Relaxed surfaces of TlBO3 (R-3c)

Miller indices refer to the conventional cell with roughly a = 4.9 Å, c = 16.0 Å. A slab's termination, or an adsorbate's site, needn't be the most stable one. Unless it was free, the lattice is the bulk crystal's, which may come from another functional.

A (10-14) slab (8 B, 24 O and 8 Tl atoms), relaxed in r2SCAN+rVV10:
40
Lattice="4.9661 0 0 0 7.8367 0 0 0 24.8184" pbc="T T F"
O 0.767 3.264 7.181
O 4.199 7.183 7.181
O 1.287 0.304 7.907
B 4.868 0.267 7.918
B 0.098 4.186 7.918
O 3.679 4.223 7.907
Tl 2.437 2.307 8.058
Tl 2.529 6.225 8.058
O 4.199 1.2 8.734
O 0.767 5.118 8.734
O 1.771 2.589 10.196
O 3.195 6.507 10.196
Tl 4.934 1.494 10.905
O 3.848 3.475 10.927
Tl 0.033 5.412 10.905
O 1.118 7.393 10.927
B 2.47 3.48 10.975
B 2.496 7.398 10.975
O 3.159 0.464 11.77
O 1.807 4.383 11.77
O 0.676 1.85 13.048
O 4.29 5.768 13.048
B 0.013 2.753 13.843
B 4.953 6.671 13.843
Tl 2.45 0.82 13.913
O 3.601 2.758 13.892
Tl 2.516 4.738 13.913
O 1.365 6.676 13.892
O 0.712 3.644 14.622
O 4.254 7.562 14.622
O 1.716 1.114 16.085
O 3.25 5.032 16.085
Tl 4.92 0.007 16.76
Tl 0.046 3.926 16.76
B 2.385 2.046 16.901
O 3.77 2.01 16.911
O 1.196 5.928 16.911
B 2.581 5.965 16.901
O 1.716 2.968 17.637
O 3.251 6.886 17.637

A (10-14) slab (12 B, 36 O and 12 Tl atoms), relaxed in r2SCAN+rVV10 with the first 20 atoms held:
60
Lattice="4.9661 0 0 0 7.8367 0 0 0 30.6811" pbc="T T F"
O 0.688 1.859 13.063
O 4.278 5.777 13.063
Tl 2.483 0.771 13.875
B 0 2.73 13.875
O 3.59 2.73 13.875
Tl 2.483 4.69 13.875
B 0 6.649 13.875
O 1.376 6.649 13.875
O 0.688 3.602 14.687
O 4.278 7.521 14.687
O 1.795 1.087 15.994
O 3.171 5.006 15.994
Tl 0 0 16.806
B 2.483 1.959 16.806
O 3.859 1.959 16.806
Tl 0 3.918 16.806
O 1.107 5.878 16.806
B 2.483 5.878 16.806
O 1.795 2.831 17.618
O 3.171 6.749 17.618
O 0.769 3.266 7.188
O 4.198 7.184 7.188
O 1.287 0.304 7.907
B 4.868 0.269 7.926
B 0.098 4.187 7.926
O 3.679 4.223 7.907
Tl 2.443 2.305 8.052
Tl 2.523 6.223 8.052
O 4.201 1.2 8.745
O 0.765 5.119 8.745
O 1.783 2.581 10.191
O 3.183 6.499 10.191
Tl 4.944 1.517 10.922
O 3.85 3.489 10.923
Tl 0.022 5.436 10.922
O 1.117 7.407 10.923
B 2.472 3.48 10.964
B 2.494 7.399 10.964
O 3.171 0.458 11.757
O 1.795 4.376 11.757
O 0.688 0.313 18.924
O 4.278 4.232 18.924
B 0.011 1.209 19.717
B 4.955 5.128 19.717
O 3.6 1.201 19.758
Tl 2.505 3.172 19.759
O 1.366 5.119 19.758
Tl 2.461 7.091 19.759
O 0.7 2.109 20.49
O 4.266 6.027 20.49
O 3.248 3.489 21.936
O 1.718 7.408 21.936
Tl 0.04 2.385 22.629
Tl 4.926 6.303 22.629
B 2.385 0.502 22.755
O 3.77 0.467 22.774
O 1.196 4.385 22.774
B 2.581 4.421 22.755
O 1.715 1.424 23.493
O 3.252 5.342 23.493
